Relaxed structures: amorphous Co64P23Ni13

A learned potential made each cell by melting and quenching, and DFT then relaxed it at 0 K.

A cell of the glass, with its volume free (Co63Ni13P23), relaxed in r2SCAN:
99
Lattice="10.252 0 0 0 10.252 0 0 0 10.252" pbc="T T T"
Co 1.266 8.572 0.033
Co 7.572 2.202 0.061
P 8.876 5 0.053
P 9.777 1.678 0.17
Co 1.64 2.295 0.268
Co 9.049 9.714 0.274
P 3.236 7.553 0.438
Co 7.361 8.044 0.41
Co 5.167 1.242 0.588
Co 3.624 5.34 0.625
Ni 2.954 0.212 0.725
Co 5.633 3.641 0.663
Co 6.964 5.812 0.847
Co 4.935 9.115 0.976
Co 10.046 3.608 1.267
P 1.967 4.115 1.43
Co 0.741 0.264 1.587
Co 1.441 6.441 1.577
Co 3.623 2.559 1.777
Co 7.05 10.018 1.829
Co 10.063 8.166 1.87
Co 8.9 1.552 2.115
P 6.663 1.923 2.104
Co 7.75 3.842 2.074
Co 9.118 6.003 2.105
P 5.292 5.224 2.185
Co 2.308 8.604 2.179
Co 4.27 7.104 2.411
P 2.673 0.481 2.969
Co 1.444 2.346 2.998
P 5.687 8.681 2.988
P 9.065 9.829 3.009
Co 4.923 0.807 3.15
Co 3.274 4.735 3.139
Co 7.815 7.943 3.068
Co 5.517 3.364 3.235
Co 0.771 4.855 3.193
P 9.548 3.272 3.453
Co 7.052 5.493 3.587
Co 0.902 9.388 3.829
Co 2.379 6.915 3.942
Ni 7.463 0.951 3.98
Ni 10.14 7.144 4.163
Co 3.765 8.988 4.161
Ni 9.901 1.303 4.431
Co 3.561 2.679 4.55
Co 7.665 3.312 4.62
Co 5.496 7.007 4.695
Ni 6.145 9.545 4.91
P 8.09 6.938 4.971
Co 9.289 4.958 5.101
Co 1.985 0.893 5.223
Co 1.302 3.285 5.238
P 5.497 4.305 5.161
P 1.152 5.515 5.156
Co 8.87 9.213 5.152
P 4.269 0.461 5.41
Co 5.742 2.048 5.448
Ni 3.502 5.229 5.608
P 3.582 7.447 5.816
P 0.695 8.864 5.88
P 8.155 0.985 6.052
Co 7.014 5.4 6.261
Co 9.588 2.74 6.462
Co 1.622 7.051 6.496
Ni 7.03 7.994 6.514
Co 10.242 0.426 6.802
Co 4.588 9.013 6.77
P 2.845 3.589 6.927
Ni 7.268 2.852 7.043
Co 9.275 6.802 6.958
Ni 6.483 0.294 7.224
Co 3.863 1.686 7.154
Co 0.718 4.705 7.232
Co 5.044 3.977 7.306
Ni 5.03 6.585 7.343
P 8.727 4.615 7.35
Ni 2.339 9.956 7.378
Co 1.322 2.241 7.673
Co 0.397 8.574 8.091
Co 3.019 5.34 8.276
Co 8.411 8.879 8.333
Co 8.601 1.089 8.428
P 6.062 8.477 8.393
P 1.093 6.574 8.538
Ni 3.015 7.848 8.476
Co 7.447 6.589 8.595
Co 5.756 2.079 8.739
P 2.828 1.144 9.033
Co 9.616 3.345 8.96
Co 7.134 4.201 8.987
Co 4.463 9.941 8.988
Ni 0.727 0.395 9.187
P 5.128 5.087 9.211
Co 3.7 3.181 9.356
Co 6.809 10.224 9.649
Co 1.045 4.899 9.841
Co 5.151 7.147 9.801
Co 9.545 7.124 9.897

A cell of the glass, with its volume free (Co65Ni13P23), relaxed in r2SCAN:
101
Lattice="10.3094 0 0 0 10.3094 0 0 0 10.3094" pbc="T T T"
Co 9.843 6.717 0.043
Co 2.968 8.132 0.168
Co 4.832 0.689 0.271
P 8.365 4.789 0.324
Co 4.391 3.388 0.422
Co 8.54 8.958 0.366
Ni 2.23 0.268 0.459
P 5.236 6.966 0.497
Co 1.891 2.705 0.831
Co 3.349 5.658 0.795
Co 7.466 6.701 1.013
Co 6.133 8.933 1.115
Co 6.87 2.952 1.152
Ni 9.279 3.006 1.202
P 1.471 4.733 1.465
Co 0.235 9.546 1.563
P 0.323 1.417 1.665
Co 5.424 5.103 1.72
Co 8.515 0.777 1.783
P 3.818 1.755 1.828
Co 1.455 6.933 1.847
Co 9.721 5.36 2.038
P 9.581 7.59 2.053
P 2.304 9.025 2.062
Co 6.143 0.8 2.401
Co 3.976 7.494 2.352
Co 3.272 3.819 2.75
Co 8.004 8.933 2.726
Co 2.034 0.95 2.888
Co 0.662 3.284 3.009
Co 7.352 4.925 2.957
Ni 6.291 7.138 3.008
Co 5.684 3.165 3.187
P 5.293 9.208 3.296
Co 8.141 2.573 3.376
Ni 0.675 8.41 3.703
P 2.88 6.238 3.752
Co 3.22 9.4 3.925
P 7.935 0.406 4.004
Co 10.206 1.003 3.976
Co 4.136 1.505 3.986
P 9.255 4.405 4.017
Co 4.893 5.282 4.011
Ni 8.679 6.913 3.979
Co 0.735 5.772 4.116
P 2.187 2.619 4.486
Co 4.567 7.558 4.774
Co 6.871 8.592 4.849
Ni 6.345 1.586 4.895
Co 7.2 3.876 5.171
Co 2.644 4.601 5.288
Co 6.642 6.277 5.29
Co 9.174 9.389 5.261
Ni 0.278 3.326 5.483
P 10.266 7.378 5.511
Co 2.442 0.707 5.581
Co 4.857 3.513 5.617
Co 4.932 10.072 5.557
Co 8.611 1.706 5.739
Co 2.212 6.988 5.722
Co 9.11 5.493 5.998
P 3.284 8.841 6.099
P 0.326 0.762 6.183
Ni 1.119 9.059 6.339
Ni 4.511 5.81 6.438
Co 7.178 10.158 6.508
P 4.333 1.614 6.643
Co 8.054 7.612 6.741
Co 2.433 2.823 6.936
Ni 5.518 8.089 6.978
P 8.635 3.655 7.084
Co 6.634 2.435 7.205
Co 6.63 5.01 7.266
P 2.542 5.649 7.425
Co 0.633 4.532 7.616
Ni 0.309 6.994 7.608
Co 9.484 9.764 7.727
Co 9.993 2.111 7.751
Co 4.666 3.879 8.05
Co 2.749 8.067 8.051
Ni 1.549 0.43 8.159
Co 5.411 0.456 8.167
P 8.062 1.023 8.242
Co 8.719 5.499 8.488
Co 7.221 9.191 8.628
Co 6.673 6.901 8.757
P 8.953 7.829 8.791
Co 4.274 6.236 8.885
Co 3.46 1.889 8.958
P 1.332 2.497 9.027
P 3.398 9.949 9.058
Co 8.061 3.017 9.232
Co 2.668 4.275 9.215
Co 5.048 8.61 9.314
P 5.857 2.42 9.37
Ni 0.687 8.77 9.491
Co 1.667 6.371 9.571
Co 6.307 4.805 9.776
Co 0.214 4.339 9.944
Co 9.783 0.758 9.953
Co 7.159 0.656 10.227

A cell of the glass, with its volume free (Co63Ni13P23), relaxed in r2SCAN:
99
Lattice="10.2579 0 0 0 10.2579 0 0 0 10.2579" pbc="T T T"
Co 0.507 8.602 0.093
Co 9.619 0.627 0.163
Ni 6.443 8.317 0.176
P 6.107 1.332 0.343
Ni 1.146 2.264 0.276
Co 4.229 5.446 0.343
P 8.576 8.97 0.319
Ni 5.824 3.616 0.553
P 1.966 5.085 0.742
Co 2.608 7.239 0.785
Co 7.995 2.321 0.86
P 8.509 5.545 1.248
P 2.842 1.278 1.341
P 4.691 7.555 1.266
Co 6.336 5.978 1.377
Co 0.305 6.417 1.438
Co 4.85 10.023 1.368
Co 9.975 3.914 1.527
Co 3.456 3.5 1.718
Co 7.399 10.24 1.667
Co 0.999 0.179 1.83
Ni 8.298 7.657 2.025
P 1.37 8.343 2.121
P 9.639 1.744 2.228
Co 5.872 2.034 2.466
Co 7.62 3.939 2.508
P 5.371 4.204 2.74
Co 6.16 8.302 2.826
Co 1.473 2.345 2.93
Co 1.608 4.644 2.928
Co 4.029 5.933 3.03
Co 3.51 8.54 2.967
Co 3.64 1.175 3.244
Co 9.272 5.806 3.399
P 5.413 0.023 3.456
Co 10.044 8.485 3.63
P 8.22 9.572 3.619
Co 7.889 1.538 3.738
Ni 1.627 6.895 3.713
Co 6.77 5.869 3.754
Co 9.578 3.377 3.986
Co 10.231 0.664 4.082
Co 3.43 3.358 4.22
P 2.142 0.929 4.672
Co 7.976 7.602 4.675
Co 7.221 3.625 4.829
Co 5.32 7.529 4.83
Co 5.463 1.844 4.869
P 0.526 5.138 4.862
P 3.242 7.633 5.059
Co 1.606 9.09 5.06
Co 5.116 4.654 5.197
Co 6.62 9.742 5.176
Co 4.041 9.815 5.173
Co 2.745 5.432 5.297
Co 1.364 3.147 5.485
P 9.446 1.988 5.736
Co 8.606 5.373 5.717
Co 10.206 7.197 5.683
Co 9.089 9.633 5.88
P 6.513 6.435 6.237
Co 3.324 1.753 6.349
Co 0.911 0.823 6.435
Ni 7.399 1.742 6.389
P 5.299 2.933 6.796
Co 2.163 7.369 6.894
Co 5.326 0.612 7.017
Co 0.946 5.11 7.05
Ni 4.416 6.27 7.038
P 0.623 8.968 7.003
Co 3.223 4.03 7.051
Co 6.854 4.467 7.193
Co 8.202 7.49 7.17
Ni 5.679 8.411 7.237
P 7.388 9.799 7.325
Co 9.195 3.52 7.393
Co 3.249 9.551 7.533
Ni 9.206 1.167 7.903
Co 1.259 2.719 7.924
P 8.913 5.58 8.009
Co 0.249 7.045 8.316
P 2.951 1.302 8.424
Co 9.273 9.138 8.49
Co 6.545 2.466 8.656
Co 4.952 4.364 8.683
Co 2.621 5.873 8.728
Co 1.041 0.247 8.762
Co 6.33 6.323 8.848
P 2.176 8.057 9.023
Co 5.088 10.034 9.137
Ni 4.345 7.711 9.24
Ni 7.455 0.227 9.357
Co 0.342 4.646 9.436
P 9.455 2.682 9.458
Ni 2.768 3.681 9.499
Co 7.94 4.392 9.64
Co 8.587 6.908 9.795
Co 4.146 1.893 10.063
Ni 2.843 9.821 10.2

A cell of the glass, with its volume free (Co65Ni13P23), relaxed in r2SCAN:
101
Lattice="10.3231 0 0 0 10.3231 0 0 0 10.3231" pbc="T T T"
Co 8.305 1.41 0.138
Ni 5.627 1.132 0.353
P 2.412 6.27 0.618
Co 8.703 7.38 0.687
Co 2.824 8.467 0.661
P 5.763 3.236 0.786
Co 1.298 3.709 0.784
Co 2.894 2 0.878
Co 7.717 4.416 0.915
Co 5.304 8.928 1.017
Co 9.908 5.295 1.063
Ni 3.869 4.342 1.24
P 6.359 6.791 1.231
P 9.358 2.908 1.367
Co 1.583 10.179 1.434
Co 0.688 7.49 1.497
P 7.222 0.036 1.576
Ni 9.378 9.783 1.553
P 3.87 0.185 1.658
Co 4.203 6.836 1.97
Co 7.177 2.139 2.192
Co 0.66 1.906 2.402
Co 4.73 2.208 2.537
Co 7.36 8.411 2.521
Co 1.988 5.607 2.617
Co 7.98 6.113 2.752
Co 2.6 3.241 2.904
Co 6.09 4.29 2.853
P 10.203 5.955 3.139
Co 8.527 3.874 3.173
Co 2.133 8.285 3.181
Co 5.647 0.085 3.289
P 0.358 10.182 3.319
P 4.098 5.141 3.414
Co 9.76 8.131 3.437
P 4.552 8.468 3.367
Co 2.687 0.891 3.487
Ni 8.307 0.211 3.757
Co 0.551 3.906 3.838
Ni 5.775 6.588 3.852
Co 6.819 2.335 4.5
Co 4.584 3.277 4.645
Co 7.825 7.524 4.681
Co 1.175 6.649 4.847
Co 3.555 7.035 4.846
Co 0.329 1.514 4.912
P 2.329 2.581 5.011
Co 2.622 4.77 4.974
Ni 3.355 9.513 4.953
P 9.066 3.116 5.118
Co 6.99 4.72 5.124
Co 9.253 5.375 5.134
Co 0.904 9.209 5.228
Co 5.585 8.747 5.297
P 6.812 0.227 5.514
Co 4.764 1.118 5.684
P 9.754 7.543 5.689
Ni 4.744 5.246 6.024
P 6.326 6.839 6.078
Ni 8.659 9.397 6.084
Co 0.791 3.893 6.249
Co 8.445 1.469 6.299
Co 2.275 0.97 6.438
P 2.486 8.148 6.44
P 0.134 0.23 6.717
Co 5.977 3.163 6.72
Co 3.37 3.38 6.921
Ni 2.454 5.96 7.131
Co 8.572 3.964 7.168
Co 8.231 7.009 7.181
Co 0.002 5.882 7.256
Co 4.045 9.689 7.316
Co 4.625 7.313 7.367
Ni 6.637 8.91 7.428
Co 0.227 8.377 7.59
Co 6.575 5.328 7.73
Ni 6.304 1.007 7.837
Co 0.207 2.162 7.786
P 4.051 1.456 7.885
P 4.403 5.206 8.23
P 8.294 1.969 8.366
Co 9.264 0.041 8.54
P 0.773 4.288 8.527
Co 1.499 0.033 8.611
Co 2.487 8.198 8.648
Co 2.234 2.33 8.934
P 8.709 8.241 8.929
Co 6.953 3.385 9.126
P 5.101 8.865 9.062
Co 4.55 3.119 9.218
Co 8.617 5.635 9.166
Co 6.707 7.251 9.325
Co 2.659 4.794 9.399
Co 0.683 6.607 9.431
Co 9.436 3.474 9.607
Co 3.574 0.099 9.714
Co 4.214 6.933 9.788
Ni 7.183 9.647 9.775
Co 0.311 8.905 10.015
Ni 5.727 5.204 10.13
Co 0.401 1.299 10.294
